Relaxed structures from a DFT study of a free-standing 0.45 nm diameter [100] nanowire of PtSi (Pnma); 6 atoms per repeat

They can include metastable forms, forms that only their symmetry keeps from distorting, and reference structures, such as a clean host or a free molecule. Many lattices were held, and may come from another functional.

A wire (3 Pt and 3 Si atoms), relaxed in PBEsol:
6
Lattice="5.6158 0 0 0 15.3 0 0 -7.65 13.2502" pbc="T F F"
Si 4.359 3.968 5.512
Pt 5.308 1.93 5.562
Si 1.582 2.599 6.503
Pt 2.975 4.208 7.367
Pt 0.082 4.251 7.437
Si 1.537 5.993 7.37

A wire (3 Pt and 3 Si atoms), relaxed in PBEsol:
6
Lattice="5.6158 0 0 0 15.3 0 0 -7.65 13.2502" pbc="T F F"
Pt 5.351 1.972 5.432
Si 4.355 3.977 5.552
Si 1.555 2.617 6.501
Pt 2.963 4.184 7.405
Si 1.527 5.967 7.367
Pt 0.061 4.233 7.494

A wire (3 Pt and 3 Si atoms), relaxed in r2SCAN:
6
Lattice="5.6158 0 0 0 15.3 0 0 -7.65 13.2502" pbc="T F F"
Pt 5.356 1.96 5.396
Si 4.376 3.969 5.552
Si 1.501 2.608 6.538
Pt 2.954 4.165 7.379
Si 1.57 5.975 7.38
Pt 0.054 4.273 7.506
